Relaxed surfaces of Pd3Se2 (R32)

Miller indices refer to the conventional cell with roughly a = 6.5 Å, c = 7.9 Å. A slab's termination, or an adsorbate's site, needn't be the most stable one. Unless it was free, the lattice is the bulk crystal's, which may come from another functional.

A (10-10) slab (18 Pd and 12 Se atoms), relaxed in r2SCAN+rVV10:
30
Lattice="6.4274 0 0 0 7.7973 0 0 0 24.4851" pbc="T T F"
Se 3.508 0.968 7.23
Se 3.092 4.593 7.514
Pd 1.668 2.53 7.803
Pd 1.655 7.663 8.178
Pd 0.861 5.095 8.264
Pd 4.046 2.645 8.956
Pd 4.696 5.21 9.362
Se 6.359 3.152 9.48
Se 6.227 7.11 9.527
Pd 3.888 0.044 9.825
Pd 0.629 5.181 10.965
Se 3.08 5.837 11.244
Pd 1.472 0.028 11.284
Se 3.149 2.003 11.297
Pd 0.696 2.594 11.83
Pd 3.91 0.005 12.655
Se 6.362 0.596 13.189
Pd 4.686 2.571 13.201
Se 6.294 4.559 13.241
Pd 3.843 5.215 13.52
Pd 0.674 2.555 14.66
Se 3.013 3.287 14.958
Se 3.145 7.244 15.005
Pd 1.483 5.186 15.123
Pd 0.832 7.752 15.529
Pd 4.074 5.301 16.221
Pd 4.868 2.733 16.307
Pd 4.882 0.069 16.682
Se 6.306 5.803 16.971
Se 0.295 1.631 17.255

A (31-42) slab (24 Pd and 16 Se atoms), relaxed in r2SCAN+rVV10 with the first 15 atoms held:
40
Lattice="4.5305 0 0 -0.1146 14.2992 0 0 0 26.1372" pbc="T T F"
Pd 1.025 10.336 11.103
Se 3.302 5.656 11.446
Se 1.028 12.867 11.477
Pd 3.276 11.762 11.82
Pd 4.473 3.538 12.179
Pd 1.054 6.039 12.538
Se 3.331 1.359 12.881
Se 1.057 8.57 12.913
Pd 3.305 7.465 13.256
Pd 4.387 13.54 13.615
Pd 1.082 1.742 13.973
Se 1.085 4.273 14.348
Se 3.245 11.361 14.317
Pd 3.334 3.168 14.691
Pd 4.416 9.243 15.05
Se 3.35 4.279 7.192
Pd 4.377 2.229 8.009
Pd 1.078 4.661 8.226
Se 3.383 0.001 8.521
Se 1.058 7.113 8.604
Pd 3.338 6.084 8.899
Pd 4.305 12.206 9.368
Pd 1.111 0.342 9.647
Se 3.305 10.008 9.987
Se 1.13 2.845 10.06
Pd 3.354 1.716 10.449
Pd 4.466 7.824 10.724
Pd 1.009 11.74 15.444
Se 3.066 7.209 15.701
Se 1.089 14.234 15.793
Pd 3.296 13.298 16.081
Pd 4.226 5.165 16.219
Pd 4.361 1.551 16.859
Pd 0.879 7.474 16.976
Se 0.868 10.024 17.296
Se 2.831 3.275 17.43
Pd 3.119 8.94 17.509
Pd 0.632 3.834 18.301
Pd 2.836 5.51 18.564
Se 0.571 6.227 19.151

A (21-34) slab (24 Pd and 16 Se atoms), relaxed in r2SCAN+rVV10 with the first 14 atoms held:
40
Lattice="4.5305 0 0 0.0573 14.3539 0 0 0 25.781" pbc="T T F"
Se 3.359 13.695 11.43
Se 1.114 6.488 11.492
Pd 3.334 1.84 11.818
Pd 1.111 12.605 11.818
Pd 4.473 4.353 12.175
Se 1.085 2.189 12.921
Se 3.331 9.396 12.86
Pd 1.082 8.306 13.248
Pd 3.362 11.895 13.248
Pd 4.445 0.054 13.605
Se 3.302 5.097 14.289
Se 1.114 12.244 14.351
Pd 1.054 4.007 14.678
Pd 3.334 7.596 14.678
Se 3.441 11.716 6.748
Pd 1.129 11.151 7.482
Pd 2.312 13.562 7.798
Se 1.05 1.232 8.095
Se 3.445 7.946 8.554
Pd 3.386 10.469 8.935
Pd 1.187 7.091 9.045
Pd 3.378 1.307 9.063
Pd 4.547 13.046 9.341
Se 3.335 3.724 10.002
Se 1.134 10.854 10.017
Pd 1.087 2.566 10.254
Pd 3.396 6.242 10.429
Pd 4.473 8.758 10.784
Pd 4.432 10.092 15.119
Se 3.351 0.826 15.737
Se 1.092 7.978 15.774
Pd 3.309 3.344 16.123
Pd 1.221 13.995 16.107
Pd 0.028 5.855 16.371
Pd 2.08 11.152 16.434
Se 1.075 3.788 17.246
Se 4.258 10.929 17.521
Pd 3.587 13.367 17.615
Pd 0.109 1.606 17.723
Se 1.273 13.997 18.611

A (10-14) slab (18 Pd and 12 Se atoms), relaxed in r2SCAN+rVV10:
30
Lattice="6.4274 0 0 0 7.8637 0 0 0 24.3987" pbc="T T F"
Se 0.058 6.925 7.142
Se 6.307 3.133 7.558
Pd 5.095 5.188 8.202
Pd 4.51 7.792 8.232
Pd 1.838 6.486 8.783
Pd 0.468 1.069 8.855
Pd 4.645 2.635 9.316
Se 2.814 0.953 9.504
Se 3.137 4.605 9.578
Pd 0.714 3.867 9.796
Pd 3.903 6.649 10.747
Se 6.332 5.922 11.227
Se 6.233 1.962 11.294
Pd 1.433 0.023 11.394
Pd 3.858 1.377 11.785
Pd 0.645 3.942 12.614
Pd 4.647 5.296 13.005
Se 3.02 3.358 13.104
Se 3.118 7.261 13.172
Pd 0.689 6.534 13.652
Pd 3.927 1.452 14.603
Se 6.351 0.714 14.821
Se 6.028 4.366 14.895
Pd 1.431 2.684 15.082
Pd 3.682 4.25 15.544
Pd 5.051 6.697 15.616
Pd 1.881 0.132 16.197
Pd 1.296 5.391 16.166
Se 3.093 2.187 16.84
Se 3.272 6.258 17.257

A (20-25) slab (24 Pd and 16 Se atoms), relaxed in r2SCAN+rVV10:
40
Lattice="6.4274 0 0 3.2137 10.6342 0 0 0 25.1635" pbc="T T F"
Se 6.309 2.614 7.321
Se 6.483 6.62 7.704
Pd 5.233 4.6 8.263
Pd 0.912 0.886 8.631
Se 3.158 -0.001 8.768
Pd 4.506 7.128 8.966
Pd 4.747 1.925 9.104
Pd 1.843 5.922 9.209
Se 3.19 3.92 9.464
Pd 6.898 8.345 9.64
Pd 7.146 3.359 9.822
Se 2.833 8.145 10.293
Pd 4.696 9.767 10.586
Se 6.317 1.059 10.899
Pd 3.911 0.262 11.191
Pd 3.879 5.586 11.167
Se 6.311 4.95 11.56
Pd 7.88 6.845 11.945
Se 6.272 8.763 12.314
Pd 7.116 2.763 12.566
Pd 3.902 7.993 12.598
Se 3.058 1.993 12.849
Pd 4.667 3.911 13.219
Se 3.097 5.806 13.603
Pd 7.092 5.17 13.996
Pd 7.125 10.494 13.972
Se 3.104 9.697 14.264
Pd 1.483 0.989 14.578
Se 6.047 2.611 14.871
Pd 3.932 7.397 15.342
Pd 3.684 2.412 15.523
Se 6.404 6.836 15.699
Pd 5.057 4.835 15.955
Pd 7.961 8.832 16.06
Pd 1.293 3.628 16.197
Se 3.158 0.123 16.396
Pd 4.126 9.871 16.532
Pd 2.019 6.156 16.9
Se 3.269 4.136 17.46
Se 3.095 8.142 17.843

A (02-21) slab (36 Pd and 24 Se atoms), relaxed in r2SCAN+rVV10 with the first 26 atoms held:
60
Lattice="6.3869 0 0 0.0813 11.1089 0 0 0 30.007" pbc="T T F"
Se 4.766 4.662 11.713
Se 1.613 10.217 11.713
Pd 0.808 5.107 12.382
Pd 4.043 10.662 12.382
Se 1.621 2.775 13.052
Se 4.855 8.329 13.052
Pd 5.578 3.26 13.693
Pd 3.193 4.649 13.693
Pd 2.426 8.814 13.693
Pd 6.428 10.203 13.693
Se 4.725 0.967 14.334
Se 1.573 6.522 14.334
Pd 0.768 1.412 15.004
Pd 4.002 6.967 15.004
Se 4.814 4.634 15.673
Se 1.662 10.189 15.673
Pd 3.153 0.953 16.314
Pd 2.385 5.119 16.314
Pd 6.387 6.508 16.314
Pd 5.619 10.674 16.314
Se 1.532 2.827 16.955
Se 4.766 8.381 16.955
Pd 3.961 3.272 17.625
Pd 0.808 8.826 17.625
Se 4.774 0.939 18.294
Se 1.621 6.494 18.294
Se 0.368 10.181 7.559
Se 5.045 4.415 7.655
Pd 0.086 1.179 8.805
Se 4.616 7.725 8.762
Se 1.707 3.021 8.868
Pd 0.526 5.188 9.028
Pd 3.375 5.557 9.102
Pd 0.671 8.221 9.087
Pd 4.123 2.927 9.313
Pd 4.901 10.118 9.272
Pd 2.151 10.487 9.269
Se 4.796 1.018 10.62
Se 1.725 6.606 10.625
Pd 0.022 2.969 10.905
Pd 5.526 6.838 10.896
Pd 3.3 8.501 10.87
Pd 2.358 1.478 10.965
Pd 0.056 2.814 18.931
Pd 5.626 7.026 18.962
Pd 3.221 8.32 18.965
Pd 2.5 1.566 19.189
Se 4.61 4.657 19.534
Se 1.744 10.196 19.587
Pd 4.029 10.64 20.368
Pd 2.565 3.962 20.78
Pd 0.134 5.238 20.871
Pd 3.836 6.489 21.019
Pd 1.164 7.906 20.952
Se 5.164 8.564 21.147
Se 0.988 2.078 21.22
Pd 5.031 2.859 21.25
Pd 0.185 10.763 21.346
Se 1.93 5.931 22.325
Se 4.608 0.777 22.44
